Relaxed structures: In0.1875Al0.375Ga0.4375As/In0.4375Al0.4375Ga0.125As0.8125Sb0.1875 on InP(001)

Each layer is strained to the substrate's lattice, and an alloy is one quasirandom cell.

A superlattice of the two layers (Al19As44Ga15In14Sb4), relaxed in r2SCAN:
96
Lattice="8.3226 0 0 0 8.3226 0 0 0 34.6881" pbc="T T T"
Ga 4.188 8.298 0.639
In 8.306 8.3 0.62
In 0.017 4.176 0.672
Ga 4.159 4.183 0.727
As 2.187 8.322 2.083
As 6.145 8.299 2.122
As 2.168 4.162 2.178
As 6.168 4.178 2.166
Al 2.127 2.055 3.489
Ga 6.194 2.064 3.488
Ga 2.13 6.267 3.494
Ga 6.197 6.253 3.523
As 0.002 1.978 4.789
As 0.008 6.338 4.81
As 4.159 2.075 4.919
As 4.157 6.246 4.936
Al 0.001 0.002 6.272
Al 4.162 0.003 6.292
In 0.006 4.155 6.281
Ga 4.161 4.159 6.293
As 2.091 0.003 7.658
As 6.232 0.002 7.652
As 6.138 4.157 7.749
As 2.19 4.158 7.76
Al 2.126 2.056 9.068
Al 6.196 2.054 9.068
Al 2.122 6.266 9.062
Ga 6.192 6.265 9.065
As 8.321 2.076 10.315
As 8.321 6.246 10.326
As 4.161 2.048 10.508
As 4.158 6.273 10.512
In 0.004 0.003 11.91
Ga 4.159 0 11.946
Ga 4.165 4.16 11.863
In 8.315 4.158 11.892
As 2.193 4.156 13.332
As 2.169 0.001 13.415
As 6.154 0.009 13.397
As 6.125 4.156 13.353
Al 2.125 2.115 14.734
Ga 2.128 6.204 14.727
Ga 6.186 6.231 14.724
Ga 6.179 2.096 14.757
As 0.005 2.193 16.034
As 8.313 6.142 16.012
As 4.137 2.096 16.19
As 4.163 6.227 16.166
Al 8.299 4.178 17.511
In 0.06 8.316 17.488
Ga 4.103 8.308 17.519
Al 4.178 4.172 17.57
As 2.064 4.26 18.852
As 6.254 4.16 18.976
As 2.176 8.234 19.022
Sb 6.153 0.019 19.12
In 2.096 2.147 20.417
Al 2.111 6.181 20.391
Al 6.225 2.234 20.547
Al 6.224 6.107 20.502
As 0.038 6.196 21.755
As 8.261 2.127 21.92
As 4.132 6.094 21.853
As 4.219 2.238 21.972
In 4.111 8.3 23.324
Al 4.151 4.199 23.442
In 0.074 8.266 23.37
In 0.004 4.224 23.496
As 2.208 4.239 24.93
As 6.104 4.25 24.943
As 2.114 8.244 25.021
Sb 6.233 8.263 25.065
Ga 2.195 6.198 26.418
In 2.116 2.122 26.498
Al 6.089 6.112 26.515
In 6.205 2.219 26.625
Sb 0.012 6.098 27.89
As 4.125 6.191 27.997
As 0.042 2.235 28.107
As 4.113 2.101 28.197
Ga 4.101 8.26 29.421
In 0.069 0.027 29.489
Al 4.138 4.192 29.522
Al 0.014 4.131 29.638
As 2.119 4.259 30.939
As 6.198 4.166 30.971
As 2.21 8.207 30.976
Sb 6.123 8.315 31.062
In 2.17 2.085 32.418
Al 2.146 6.216 32.43
Al 6.172 2.207 32.496
Al 6.201 6.114 32.499
As 0.027 6.216 33.718
As 8.248 2.099 33.784
As 4.159 6.195 33.933
As 4.249 2.119 34.036
